Relaxed structures: amorphous Si0.7La0.3O1.13N0.48 on 4H-SiC

The learned potential PET-MAD made the insulator by melting and quenching. DFT then relaxed each cell, the stacks only partly.

A periodic stack with two interfaces, and hydrogen caps where the channel is cut (C120H24La12N22O53Si148), relaxed in r2SCAN:
379
Lattice="9.2284 5.328 0 -9.2284 5.328 0 0 0 46.0734" pbc="T T T"
Si -0.024 0.06 0.004
Si -1.536 2.629 0.033
Si 1.581 2.599 0.024
Si -1.51 8.087 -0.005
Si -4.601 2.701 0.071
Si -3.03 5.367 0.057
Si -0.038 5.385 0.069
Si 6.146 5.361 0.158
C -7.683 4.462 0.509
C 1.53 4.45 0.545
C 4.605 4.455 0.608
C 3.087 7.112 0.597
C -3.039 7.153 0.599
C 0.009 7.153 0.623
C -3.095 1.802 0.719
C 0.024 1.792 0.694
C -1.526 4.436 0.654
C -4.58 4.468 0.67
C 7.699 4.483 0.694
C -6.098 7.08 0.651
Si 0.005 1.78 2.538
Si -7.689 4.447 2.468
Si -4.611 4.449 2.533
Si -1.536 4.43 2.532
Si 1.537 4.442 2.484
Si 4.608 4.439 2.507
Si 7.696 4.444 2.545
Si -6.139 7.092 2.514
Si -3.073 7.116 2.501
Si 0.003 7.117 2.507
Si 3.077 7.1 2.492
Si -3.079 1.785 2.56
C -1.538 0.888 3.142
C 1.538 0.888 3.142
C -6.152 3.552 3.142
C -3.076 3.552 3.142
C 0 3.552 3.142
C 3.076 3.552 3.142
C 6.152 3.552 3.142
C -4.614 6.216 3.142
C -1.538 6.216 3.142
C 1.538 6.216 3.142
C 4.614 6.216 3.142
C 0 8.88 3.142
Si -1.538 0.888 5.036
Si 1.538 0.888 5.036
Si -6.152 3.552 5.036
Si -3.076 3.552 5.036
Si 0 3.552 5.036
Si 3.076 3.552 5.036
Si 6.152 3.552 5.036
Si -4.614 6.216 5.036
Si -1.538 6.216 5.036
Si 1.538 6.216 5.036
Si 4.614 6.216 5.036
Si 0 8.88 5.036
C -3.076 1.776 5.666
C 0 1.776 5.666
C 3.076 1.776 5.666
C -7.69 4.44 5.666
C -4.614 4.44 5.666
C -1.538 4.44 5.666
C 1.538 4.44 5.666
C 4.614 4.44 5.666
C 7.69 4.44 5.666
C -3.076 7.104 5.666
C 0 7.104 5.666
C 3.076 7.104 5.666
Si -3.076 1.776 7.554
Si 0 1.776 7.554
Si 3.076 1.776 7.554
Si -7.69 4.44 7.554
Si -4.614 4.44 7.554
Si -1.538 4.44 7.554
Si 1.538 4.44 7.554
Si 4.614 4.44 7.554
Si 7.69 4.44 7.554
Si -3.076 7.104 7.554
Si 0 7.104 7.554
Si 3.076 7.104 7.554
C 0 0 8.178
C -4.614 2.664 8.178
C -1.538 2.664 8.178
C 1.538 2.664 8.178
C 4.614 2.664 8.178
C -6.152 5.328 8.178
C -3.076 5.328 8.178
C 0 5.328 8.178
C 3.076 5.328 8.178
C 6.152 5.328 8.178
C -1.538 7.992 8.178
C 1.538 7.992 8.178
Si 0 0 10.071
Si -4.614 2.664 10.071
Si -1.538 2.664 10.071
Si 1.538 2.664 10.071
Si 4.614 2.664 10.071
Si -6.152 5.328 10.071
Si -3.076 5.328 10.071
Si 0 5.328 10.071
Si 3.076 5.328 10.071
Si 6.152 5.328 10.071
Si -1.538 7.992 10.071
Si 1.538 7.992 10.071
C -3.076 1.776 10.702
C 0 1.776 10.702
C 3.076 1.776 10.702
C -7.69 4.44 10.702
C -4.614 4.44 10.702
C -1.538 4.44 10.702
C 1.538 4.44 10.702
C 4.614 4.44 10.702
C 7.69 4.44 10.702
C -3.076 7.104 10.702
C 0 7.104 10.702
C 3.076 7.104 10.702
H -3.076 1.776 11.772
H 0 1.776 11.772
H 3.076 1.776 11.772
H -7.69 4.44 11.772
H -4.614 4.44 11.772
H -1.538 4.44 11.772
H 1.538 4.44 11.772
H 4.614 4.44 11.772
H 7.69 4.44 11.772
H -3.076 7.104 11.772
H 0 7.104 11.772
H 3.076 7.104 11.772
H -3.076 1.776 15.632
H 0 1.776 15.632
H 3.076 1.776 15.632
H -7.69 4.44 15.632
H -4.614 4.44 15.632
H -1.538 4.44 15.632
H 1.538 4.44 15.632
H 4.614 4.44 15.632
H 7.69 4.44 15.632
H -3.076 7.104 15.632
H 0 7.104 15.632
H 3.076 7.104 15.632
C -3.076 1.776 16.702
C 0 1.776 16.702
C 3.076 1.776 16.702
C -7.69 4.44 16.702
C -4.614 4.44 16.702
C -1.538 4.44 16.702
C 1.538 4.44 16.702
C 4.614 4.44 16.702
C 7.69 4.44 16.702
C -3.076 7.104 16.702
C 0 7.104 16.702
C 3.076 7.104 16.702
Si 0 0 17.333
Si -4.614 2.664 17.333
Si -1.538 2.664 17.333
Si 1.538 2.664 17.333
Si 4.614 2.664 17.333
Si -6.152 5.328 17.333
Si -3.076 5.328 17.333
Si 0 5.328 17.333
Si 3.076 5.328 17.333
Si 6.152 5.328 17.333
Si -1.538 7.992 17.333
Si 1.538 7.992 17.333
C 0 0 19.227
C -4.614 2.664 19.227
C -1.538 2.664 19.227
C 1.538 2.664 19.227
C 4.614 2.664 19.227
C -6.152 5.328 19.227
C -3.076 5.328 19.227
C 0 5.328 19.227
C 3.076 5.328 19.227
C 6.152 5.328 19.227
C -1.538 7.992 19.227
C 1.538 7.992 19.227
Si -3.076 1.776 19.85
Si 0 1.776 19.85
Si 3.076 1.776 19.85
Si -7.69 4.44 19.85
Si -4.614 4.44 19.85
Si -1.538 4.44 19.85
Si 1.538 4.44 19.85
Si 4.614 4.44 19.85
Si 7.69 4.44 19.85
Si -3.076 7.104 19.85
Si 0 7.104 19.85
Si 3.076 7.104 19.85
C -3.076 1.776 21.738
C 0 1.776 21.738
C 3.076 1.776 21.738
C -7.69 4.44 21.738
C -4.614 4.44 21.738
C -1.538 4.44 21.738
C 1.538 4.44 21.738
C 4.614 4.44 21.738
C 7.69 4.44 21.738
C -3.076 7.104 21.738
C 0 7.104 21.738
C 3.076 7.104 21.738
Si -1.538 0.888 22.369
Si 1.538 0.888 22.369
Si -6.152 3.552 22.369
Si -3.076 3.552 22.369
Si 0 3.552 22.369
Si 3.076 3.552 22.369
Si 6.152 3.552 22.369
Si -4.614 6.216 22.369
Si -1.538 6.216 22.369
Si 1.538 6.216 22.369
Si 4.614 6.216 22.369
Si 0 8.88 22.369
C -1.538 0.888 24.262
C 1.538 0.888 24.262
C -6.152 3.552 24.262
C -3.076 3.552 24.262
C 0 3.552 24.262
C 3.076 3.552 24.262
C 6.152 3.552 24.262
C -4.614 6.216 24.262
C -1.538 6.216 24.262
C 1.538 6.216 24.262
C 4.614 6.216 24.262
C 0 8.88 24.262
Si -0.009 1.773 24.846
Si -7.682 4.436 24.841
Si -4.62 4.435 24.875
Si -1.548 4.439 24.887
Si 1.536 4.442 24.865
Si 4.614 4.436 24.897
Si -6.16 7.094 24.88
Si -3.066 7.105 24.922
Si -0.007 7.096 24.898
Si 3.083 7.085 24.913
Si 6.15 7.103 24.902
Si -1.543 9.762 24.903
C -0.038 1.756 26.692
C -4.635 4.419 26.733
C 1.515 4.425 26.719
C 1.547 9.733 26.671
C -1.576 4.432 26.769
C 4.615 4.405 26.79
C -6.186 7.071 26.774
C -0.012 7.072 26.806
C 6.137 7.088 26.817
C -1.547 9.759 26.816
C 3.089 7.031 26.851
C -3.055 7.099 26.868
Si 1.476 2.643 27.289
Si -9.197 5.322 27.278
Si 1.543 7.962 27.319
Si -1.549 2.649 27.371
Si 3.048 5.211 27.443
Si -6.173 5.281 27.382
Si -3.123 5.299 27.412
Si -0.023 5.287 27.38
Si 6.137 5.316 27.432
Si -4.642 7.947 27.378
Si 4.609 7.988 27.436
Si -1.491 8.004 27.517
O 1.24 2.755 28.903
O -8.892 5.309 28.873
O 1.531 8.156 28.926
O 4.4 2.559 29.001
O -1.369 2.75 29.01
O -0.044 5.052 29.016
O -3.403 5.22 29.035
O -4.57 2.876 29.076
O 2.998 4.819 29.07
N -6.188 5.037 29.149
O 6.075 5.384 29.064
O -1.291 8.114 29.154
Si -0.05 3.518 29.594
Si 1.496 9.682 29.559
Si -4.656 4.402 29.713
Si 3.517 3.506 29.959
Si 5.93 5.126 30.653
Si -0.814 8.56 30.667
O 4.598 4.219 30.936
O 2.591 2.708 31.008
N 0.729 9.325 30.997
O 0.111 3.43 31.177
O 7.259 4.313 31.153
O -4.521 4.428 31.31
O 5.72 6.291 31.72
O -0.807 7.306 31.675
Si 1.25 2.537 31.988
N 0.608 1.085 32.471
Si -8.225 4.758 32.54
La 3.303 5.621 32.74
O -6.636 4.603 32.8
Si -5.068 4.894 32.778
O -4.697 6.462 33.02
O 1.773 3.525 33.208
Si -0.153 7.532 33.182
La 7.523 5.898 33.321
O 1.316 6.828 33.374
N -0.023 9.2 33.596
O 4.562 3.807 33.732
O -4.488 4.043 33.988
O -1.159 6.615 34.094
Si -4.731 7.571 34.199
O -2.567 2.427 34.348
N 4.053 6.704 34.626
Si -4.118 2.685 34.829
Si 1.827 3.29 34.855
N 3.102 2.135 35.225
O -3.395 7.539 35.162
O 0.381 2.802 35.278
O 2.275 4.759 35.411
Si -2.003 6.711 35.468
O 7.097 5.416 35.674
La 1.848 7.031 35.74
La 4.863 4.703 35.977
O -2.464 5.221 35.951
La -1.439 2.431 36.431
N -4.038 3.016 36.515
O -1.043 7.458 36.511
Si -3.691 4.64 36.934
Si -6.193 6.746 36.859
N -4.936 5.699 37.187
La -0.735 9.644 37.213
N 1.34 1.076 37.344
O 1.495 8.244 37.733
N 2.981 2.904 37.851
O 5.73 3.554 37.945
O -2.628 4.141 38.214
O -0.005 3.436 38.291
Si 1.365 2.424 38.448
O 7.432 6.057 38.598
Si 4.3 3.664 38.739
N 3.87 5.344 38.825
La 5.497 7.285 39.119
Si -1.271 4.096 39.24
Si 1.214 8.251 39.334
O -0.408 8.662 39.451
O -0.989 5.587 39.642
O 1.676 6.79 40.01
N 1.433 2.034 40.094
La -2.358 7.321 40.097
N 4.413 2.731 40.16
Si 2.941 5.731 40.22
O 1.953 9.364 40.236
N -1.829 2.947 40.33
La -0.467 0.401 40.745
Si 2.849 2.667 40.822
N 2.564 4.365 41.206
O 3.981 6.624 41.174
Si -2.371 3.156 41.919
O -2.328 9.224 41.929
O 2.933 1.81 42.208
N -3.905 3.922 42.155
N -1.395 6.804 42.332
La 2.477 8.55 42.352
O 0.154 9.194 42.355
N -2.022 1.56 42.506
O -1.225 4.147 42.666
La 4.922 4.852 42.724
Si -1.184 8.403 42.836
La 1.219 4.175 43.118
Si -1.577 5.58 43.424
Si -4.247 4.399 43.727
Si -6.024 7.012 43.8
Si -1.678 1.286 44.11
N -5.751 5.315 44.216
N 4.481 2.707 44.289
O 3.078 5.301 44.332
N 1.728 2.328 44.423
N -2.95 5.279 44.409
O 1.621 7.906 44.367
O -0.378 0.319 44.474
O -4.534 2.932 44.508
O -0.259 5.516 44.492
O -1.483 8.347 44.459
O 6.263 5.587 44.589
Si 4.628 2.69 46.002
Si -6.085 5.308 46.017
Si 3.083 5.349 45.976
Si 1.56 7.989 45.964

A periodic stack with two interfaces, and hydrogen caps where the channel is cut (C120H24La12N22O53Si148), relaxed in r2SCAN:
379
Lattice="9.2284 5.328 0 -9.2284 5.328 0 0 0 45.6039" pbc="T T T"
Si -6.124 5.294 0.022
Si -0.005 5.304 0.026
Si 1.515 2.66 0.057
Si -3.103 5.277 0.079
Si 6.191 5.311 0.078
Si 4.598 7.954 0.1
Si 0.011 10.648 0.101
Si -1.554 2.64 0.16
C 4.601 4.452 0.544
C -6.145 7.098 0.541
C -3.081 7.093 0.531
C 0.005 7.1 0.523
C -7.671 4.436 0.607
C 1.532 4.434 0.634
C 3.048 7.105 0.611
C 0 1.755 0.708
C -4.62 4.415 0.701
C -1.553 4.442 0.679
C 6.14 7.08 0.674
C -1.519 9.74 0.68
Si -1.539 4.446 2.549
Si 1.542 4.444 2.509
Si 4.606 4.441 2.471
Si -6.148 7.105 2.49
Si -3.074 7.107 2.476
Si 0.004 7.104 2.47
Si 3.064 7.1 2.493
Si -1.535 9.755 2.538
Si 1.546 9.762 2.509
Si 0.003 1.77 2.56
Si -4.619 4.436 2.556
Si 6.147 7.095 2.552
C -1.538 0.888 3.142
C 1.538 0.888 3.142
C -6.152 3.552 3.142
C -3.076 3.552 3.142
C 0 3.552 3.142
C 3.076 3.552 3.142
C 6.152 3.552 3.142
C -4.614 6.216 3.142
C -1.538 6.216 3.142
C 1.538 6.216 3.142
C 4.614 6.216 3.142
C 0 8.88 3.142
Si -1.538 0.888 5.036
Si 1.538 0.888 5.036
Si -6.152 3.552 5.036
Si -3.076 3.552 5.036
Si 0 3.552 5.036
Si 3.076 3.552 5.036
Si 6.152 3.552 5.036
Si -4.614 6.216 5.036
Si -1.538 6.216 5.036
Si 1.538 6.216 5.036
Si 4.614 6.216 5.036
Si 0 8.88 5.036
C -3.076 1.776 5.666
C 0 1.776 5.666
C 3.076 1.776 5.666
C -7.69 4.44 5.666
C -4.614 4.44 5.666
C -1.538 4.44 5.666
C 1.538 4.44 5.666
C 4.614 4.44 5.666
C 7.69 4.44 5.666
C -3.076 7.104 5.666
C 0 7.104 5.666
C 3.076 7.104 5.666
Si -3.076 1.776 7.554
Si 0 1.776 7.554
Si 3.076 1.776 7.554
Si -7.69 4.44 7.554
Si -4.614 4.44 7.554
Si -1.538 4.44 7.554
Si 1.538 4.44 7.554
Si 4.614 4.44 7.554
Si 7.69 4.44 7.554
Si -3.076 7.104 7.554
Si 0 7.104 7.554
Si 3.076 7.104 7.554
C 0 0 8.178
C -4.614 2.664 8.178
C -1.538 2.664 8.178
C 1.538 2.664 8.178
C 4.614 2.664 8.178
C -6.152 5.328 8.178
C -3.076 5.328 8.178
C 0 5.328 8.178
C 3.076 5.328 8.178
C 6.152 5.328 8.178
C -1.538 7.992 8.178
C 1.538 7.992 8.178
Si 0 0 10.071
Si -4.614 2.664 10.071
Si -1.538 2.664 10.071
Si 1.538 2.664 10.071
Si 4.614 2.664 10.071
Si -6.152 5.328 10.071
Si -3.076 5.328 10.071
Si 0 5.328 10.071
Si 3.076 5.328 10.071
Si 6.152 5.328 10.071
Si -1.538 7.992 10.071
Si 1.538 7.992 10.071
C -3.076 1.776 10.702
C 0 1.776 10.702
C 3.076 1.776 10.702
C -7.69 4.44 10.702
C -4.614 4.44 10.702
C -1.538 4.44 10.702
C 1.538 4.44 10.702
C 4.614 4.44 10.702
C 7.69 4.44 10.702
C -3.076 7.104 10.702
C 0 7.104 10.702
C 3.076 7.104 10.702
H -3.076 1.776 11.772
H 0 1.776 11.772
H 3.076 1.776 11.772
H -7.69 4.44 11.772
H -4.614 4.44 11.772
H -1.538 4.44 11.772
H 1.538 4.44 11.772
H 4.614 4.44 11.772
H 7.69 4.44 11.772
H -3.076 7.104 11.772
H 0 7.104 11.772
H 3.076 7.104 11.772
H -3.076 1.776 15.632
H 0 1.776 15.632
H 3.076 1.776 15.632
H -7.69 4.44 15.632
H -4.614 4.44 15.632
H -1.538 4.44 15.632
H 1.538 4.44 15.632
H 4.614 4.44 15.632
H 7.69 4.44 15.632
H -3.076 7.104 15.632
H 0 7.104 15.632
H 3.076 7.104 15.632
C -3.076 1.776 16.702
C 0 1.776 16.702
C 3.076 1.776 16.702
C -7.69 4.44 16.702
C -4.614 4.44 16.702
C -1.538 4.44 16.702
C 1.538 4.44 16.702
C 4.614 4.44 16.702
C 7.69 4.44 16.702
C -3.076 7.104 16.702
C 0 7.104 16.702
C 3.076 7.104 16.702
Si 0 0 17.333
Si -4.614 2.664 17.333
Si -1.538 2.664 17.333
Si 1.538 2.664 17.333
Si 4.614 2.664 17.333
Si -6.152 5.328 17.333
Si -3.076 5.328 17.333
Si 0 5.328 17.333
Si 3.076 5.328 17.333
Si 6.152 5.328 17.333
Si -1.538 7.992 17.333
Si 1.538 7.992 17.333
C 0 0 19.227
C -4.614 2.664 19.227
C -1.538 2.664 19.227
C 1.538 2.664 19.227
C 4.614 2.664 19.227
C -6.152 5.328 19.227
C -3.076 5.328 19.227
C 0 5.328 19.227
C 3.076 5.328 19.227
C 6.152 5.328 19.227
C -1.538 7.992 19.227
C 1.538 7.992 19.227
Si -3.076 1.776 19.85
Si 0 1.776 19.85
Si 3.076 1.776 19.85
Si -7.69 4.44 19.85
Si -4.614 4.44 19.85
Si -1.538 4.44 19.85
Si 1.538 4.44 19.85
Si 4.614 4.44 19.85
Si 7.69 4.44 19.85
Si -3.076 7.104 19.85
Si 0 7.104 19.85
Si 3.076 7.104 19.85
C -3.076 1.776 21.738
C 0 1.776 21.738
C 3.076 1.776 21.738
C -7.69 4.44 21.738
C -4.614 4.44 21.738
C -1.538 4.44 21.738
C 1.538 4.44 21.738
C 4.614 4.44 21.738
C 7.69 4.44 21.738
C -3.076 7.104 21.738
C 0 7.104 21.738
C 3.076 7.104 21.738
Si -1.538 0.888 22.369
Si 1.538 0.888 22.369
Si -6.152 3.552 22.369
Si -3.076 3.552 22.369
Si 0 3.552 22.369
Si 3.076 3.552 22.369
Si 6.152 3.552 22.369
Si -4.614 6.216 22.369
Si -1.538 6.216 22.369
Si 1.538 6.216 22.369
Si 4.614 6.216 22.369
Si 0 8.88 22.369
C -1.538 0.888 24.262
C 1.538 0.888 24.262
C -6.152 3.552 24.262
C -3.076 3.552 24.262
C 0 3.552 24.262
C 3.076 3.552 24.262
C 6.152 3.552 24.262
C -4.614 6.216 24.262
C -1.538 6.216 24.262
C 1.538 6.216 24.262
C 4.614 6.216 24.262
C 0 8.88 24.262
Si 0.006 1.772 24.861
Si 3.076 1.778 24.908
Si -4.618 4.443 24.882
Si -1.531 4.443 24.888
Si 1.537 4.436 24.881
Si 4.615 4.435 24.921
Si 7.687 4.443 24.907
Si -3.085 7.112 24.874
Si -0.001 7.107 24.879
Si 3.094 7.108 24.899
Si 6.148 7.102 24.925
Si 1.529 9.762 24.887
C 0.023 1.777 26.693
C -3.092 7.124 26.748
C -3.074 1.792 26.845
C 3.068 1.779 26.82
C 1.539 4.444 26.756
C 4.61 4.433 26.824
C 7.676 4.444 26.788
C -4.621 4.473 26.773
C -1.527 4.457 26.809
C -0.006 7.112 26.762
C 3.12 7.121 26.798
C 1.518 9.745 26.764
Si -1.488 2.646 27.349
Si -3.075 5.364 27.284
Si -1.548 8.006 27.347
Si -0.016 0.01 27.424
Si 1.527 2.67 27.373
Si -6.206 5.323 27.379
Si 3.085 5.323 27.371
Si 0.029 5.35 27.407
Si 1.547 7.974 27.353
Si -4.582 2.724 27.491
Si 4.594 2.668 27.517
Si 6.145 5.324 27.526
O -1.227 2.643 28.953
O 1.405 2.635 29.048
O -6.368 5.167 29.011
O 2.877 5.348 29.021
O -3.039 5.518 29.038
O 0.251 5.499 29.047
O 1.636 7.732 29
O -1.714 7.862 29.005
N -0.027 0.206 29.083
O 6.116 5.283 29.12
N -4.562 3.135 29.234
N -4.531 7.876 29.232
Si 0.063 1.8 29.603
Si 1.598 6.21 29.683
Si -3.083 7.205 29.654
Si -5.845 4.055 30.039
Si -3.436 4.174 30.096
La 7.622 4.997 30.874
O -2.201 3.91 30.967
O -4.683 4.865 30.958
O -0.088 1.765 31.189
O -2.738 7.148 31.232
O 2.381 8.898 31.219
La 3.202 3.708 31.286
N 1.875 6.117 31.313
Si 2.468 7.48 32.098
Si -1.449 7.266 32.276
O 6.572 6.478 32.403
O 4.08 7.508 32.443
N -0.87 8.749 32.56
O 4.396 4.952 32.684
La -1.206 3.13 32.793
O 3.533 2.127 33.145
N -1.166 5.835 33.053
Si 5.103 6.366 33.053
O 1.274 3.37 33.232
La -5.177 5.082 33.423
O 1.766 7.681 33.539
O -3.257 3.704 33.819
Si 2.144 2.217 34.051
O -7.546 5.976 34.154
La 1.263 5.57 34.562
Si -1.775 6.018 34.636
La 0.318 9.125 34.724
N 5.288 6.68 34.791
O -3.365 6.244 34.871
Si -3.885 3.075 35.184
O -1.083 4.557 35.194
O 8.038 5.909 35.182
O -5.304 3.816 35.335
O 6.088 4.114 35.345
O -0.881 7.149 35.366
N 2.461 2.931 35.587
Si 6.39 5.654 35.567
La -4.39 7.877 36.21
O 1.598 7.125 36.379
N -2.855 3.399 36.546
Si -1.018 3.86 36.719
Si -0.767 0.858 36.806
N -0.071 2.387 36.975
Si 1.526 3.187 36.971
N 0.646 4.691 36.979
N 6.786 6.07 37.227
O 0.021 10.213 37.345
Si 1.056 6.262 37.608
O 4.46 5.364 38.049
Si -3.354 3.882 38.069
N 2.709 3.204 38.29
O -1.706 4.415 38.288
O -4.124 5.298 38.364
O -3.209 7.835 38.356
Si 5.707 6.299 38.486
N -0.262 6.774 38.558
O 2.166 6.012 38.805
Si 3.205 4.796 38.935
N -3.876 2.614 39.127
La -0.901 8.91 39.08
Si -3.593 6.575 39.279
Si -0.973 5.505 39.364
O 6.358 5.479 39.765
O -0.97 1.872 39.989
Si 2.994 2.648 39.968
O 0.131 4.43 39.976
N -2.265 6.144 40.293
O -4.885 6.977 40.252
Si 0.219 2.866 40.532
N 3.456 4.205 40.503
N 1.619 1.941 40.624
Si -4.369 2.728 40.871
Si 7.246 6.291 40.891
O 0.905 8.675 40.889
O 3.636 7.033 41.185
O -3.092 1.907 41.63
N -4.655 4.216 41.674
N 7.925 5.019 41.734
O -0.344 3.26 41.995
La -7.655 5.081 41.961
La 1.476 6.678 42.034
La 4.548 5.099 42.433
La -3.138 6.852 42.42
Si -4.617 4.179 43.322
Si 7.812 4.546 43.331
Si -0.133 3.424 43.524
N -1.56 8.224 43.75
O 4.636 2.727 43.822
N 2.853 5.482 43.769
O 1.556 8.16 43.84
O -5.895 5.103 43.949
O 1.234 2.685 44.024
O -0.117 5.024 43.96
O -3.308 5.068 43.993
O 6.481 5.319 44.037
O -0.073 10.587 44.041
O -4.565 2.742 44.06
O -1.442 2.711 44.144
Si 3.017 5.364 45.435
Si 4.609 2.691 45.463
Si -1.531 8.004 45.48
Si 1.555 8.006 45.46
